Relaxed structures: F-43m BP(100) on P4/nmm BaHBr(001)

2 cells of BP(100) on 1 of BaHBr(001), with [001] along [100]; the film is strained by −0.2% and −0.2% in the plane and +0.2% along its normal. The learned potential PET-MAD placed the film on the substrate, for up to three pairs of terminations. DFT then relaxed up to 6 Å on each side of the interface, with the rest of the substrate held and the rest of the film rigid, and the same atoms of each slab alone.

The interface (20 B, 6 Ba, 6 Br, 6 H and 20 P atoms), relaxed in r2SCAN+rVV10:
58
Lattice="4.5178 0 0 0 4.5178 0 0 0 60.48" pbc="T T F"
Br 2.258 0.002 7.724
Ba 0 2.261 8.897
H 0 0 10.308
H 2.254 2.257 10.309
Ba 2.254 0.003 11.726
Br 0 2.259 12.812
Br 2.259 0 15.102
Ba 0 2.259 16.198
H 0 0 17.626
H 2.259 2.259 17.626
Ba 2.259 0 19.054
Br 0 2.259 20.15
Br 2.259 0 22.441
Ba 4.467 2.209 23.528
H 2.183 2.183 24.934
H 4.44 4.443 24.934
Ba 2.157 4.418 26.343
Br 4.366 2.111 27.51
P 2.114 4.393 29.836
B 1.617 1.011 31.217
B 3.249 3.896 31.217
P 0.139 0.245 32.225
P 2.483 2.418 32.225
B 1.292 3.572 33.342
B 3.612 1.374 33.421
P 2.444 0.206 34.494
P 0.199 2.478 34.547
B 1.327 1.334 35.653
B 3.572 3.607 35.653
P 0.19 0.211 36.787
P 2.449 2.47 36.787
B 3.579 1.34 37.921
B 1.32 3.599 37.921
P 2.449 0.211 39.054
P 0.19 2.47 39.054
B 1.32 1.34 40.188
B 3.579 3.599 40.188
P 0.19 0.211 41.322
P 2.449 2.47 41.322
B 3.579 1.34 42.456
B 1.32 3.599 42.456
P 2.449 0.211 43.59
P 0.19 2.47 43.59
B 1.32 1.34 44.723
B 3.579 3.599 44.723
P 0.19 0.211 45.857
P 2.449 2.47 45.857
B 3.579 1.34 46.991
B 1.32 3.599 46.991
P 2.449 0.211 48.104
P 0.191 2.47 48.143
B 1.351 1.309 49.255
B 3.548 3.631 49.256
P 0.19 0.214 50.411
P 2.449 2.469 50.412
B 3.913 1.678 51.391
B 0.986 3.267 51.39
P 0.171 2.492 52.865

The strained slab of F-43m BP(100) alone (20 B and 20 P atoms), relaxed in r2SCAN+rVV10:
40
Lattice="4.5178 0 0 0 4.5178 0 0 0 38.4" pbc="T T F"
P 1.839 4.12 7.722
B 1.415 0.784 9.086
B 3.021 3.696 9.086
P 4.439 0.036 10.097
P 2.273 2.202 10.097
B 1.082 3.362 11.212
B 3.405 1.168 11.297
P 4.51 2.272 12.42
P 2.236 4.517 12.367
B 1.12 1.129 13.527
B 3.366 3.401 13.527
P 4.502 0.005 14.661
P 2.243 2.264 14.661
B 3.372 1.135 15.795
B 1.113 3.393 15.795
P 2.243 0.005 16.928
P 4.502 2.264 16.928
B 1.113 1.135 18.062
B 3.372 3.393 18.062
P 4.502 0.005 19.196
P 2.243 2.264 19.196
B 3.372 1.135 20.33
B 1.113 3.393 20.33
P 2.243 0.005 21.464
P 4.502 2.264 21.464
B 1.113 1.135 22.598
B 3.372 3.393 22.598
P 4.502 0.005 23.731
P 2.243 2.264 23.731
B 3.372 1.135 24.865
B 1.113 3.393 24.865
P 2.243 0.005 25.978
P 4.502 2.264 26.017
B 1.145 1.103 27.129
B 3.342 3.425 27.13
P 4.502 0.008 28.285
P 2.242 2.263 28.286
B 3.707 1.472 29.265
B 0.779 3.061 29.264
P 4.483 2.286 30.739

The interface (20 B, 6 Ba, 6 Br, 6 H and 20 P atoms), relaxed in r2SCAN+rVV10:
58
Lattice="4.5178 0 0 0 4.5178 0 0 0 56" pbc="T T F"
Br 2.258 0.002 6.616
Ba 0 2.261 7.79
H 0 0 9.201
H 2.254 2.257 9.201
Ba 2.254 0.003 10.619
Br 0 2.259 11.705
Br 2.259 0 13.995
Ba 0 2.259 15.091
H 0 0 16.519
H 2.259 2.259 16.519
Ba 2.259 0 17.947
Br 0 2.259 19.043
Br 2.259 0 21.333
Ba 0.009 2.25 22.429
H 2.268 2.227 23.893
H 0.032 4.507 23.893
Ba 2.285 4.492 25.394
Br 0.081 2.178 26.084
B 3.957 2.815 28.024
P 2.596 1.748 28.578
P 0.503 4.178 28.578
B 3.836 0.681 29.776
B 1.568 2.931 29.774
P 0.417 1.833 30.905
P 2.684 4.082 30.893
B 1.555 0.694 32.03
B 3.812 2.955 32.041
P 2.681 1.821 33.166
P 0.428 4.086 33.166
B 3.815 0.694 34.3
B 1.556 2.953 34.3
P 0.426 1.824 35.434
P 2.685 4.082 35.434
B 1.556 0.694 36.568
B 3.815 2.953 36.568
P 2.685 1.824 37.702
P 0.426 4.082 37.702
B 3.815 0.694 38.836
B 1.556 2.953 38.836
P 0.426 1.824 39.97
P 2.685 4.082 39.97
B 1.556 0.694 41.103
B 3.815 2.953 41.103
P 2.685 1.824 42.237
P 0.426 4.082 42.237
B 3.815 0.694 43.371
B 1.556 2.953 43.371
P 0.426 1.824 44.505
P 2.685 4.082 44.505
B 1.556 0.694 45.636
B 3.816 2.954 45.637
P 2.688 1.827 46.763
P 0.425 4.082 46.764
B 3.814 0.696 47.909
B 1.558 2.955 47.907
P 0.324 1.927 49.101
P 2.79 3.978 49.107
B 1.553 0.692 49.384

The strained slab of F-43m BP(100) alone (20 B and 20 P atoms), relaxed in r2SCAN+rVV10:
40
Lattice="4.5178 0 0 0 4.5178 0 0 0 34.56" pbc="T T F"
B 3.859 2.904 6.793
P 2.621 1.666 6.971
P 0.579 4.142 6.971
B 3.859 0.645 8.211
B 1.6 2.904 8.21
P 0.474 1.771 9.341
P 2.727 4.037 9.341
B 1.601 0.645 10.48
B 3.86 2.904 10.474
P 2.73 1.775 11.611
P 0.471 4.033 11.611
B 3.86 0.645 12.745
B 1.601 2.904 12.745
P 0.471 1.775 13.879
P 2.73 4.033 13.879
B 1.601 0.645 15.013
B 3.86 2.904 15.013
P 2.73 1.775 16.147
P 0.471 4.033 16.147
B 3.86 0.645 17.281
B 1.601 2.904 17.281
P 0.471 1.775 18.414
P 2.73 4.033 18.414
B 1.601 0.645 19.548
B 3.86 2.904 19.548
P 2.73 1.775 20.682
P 0.471 4.033 20.682
B 3.86 0.645 21.816
B 1.601 2.904 21.816
P 0.471 1.775 22.95
P 2.73 4.033 22.95
B 1.602 0.645 24.081
B 3.861 2.905 24.081
P 2.733 1.778 25.207
P 0.47 4.033 25.208
B 3.86 0.647 26.354
B 1.603 2.906 26.352
P 0.369 1.878 27.546
P 2.835 3.929 27.552
B 1.599 0.643 27.829
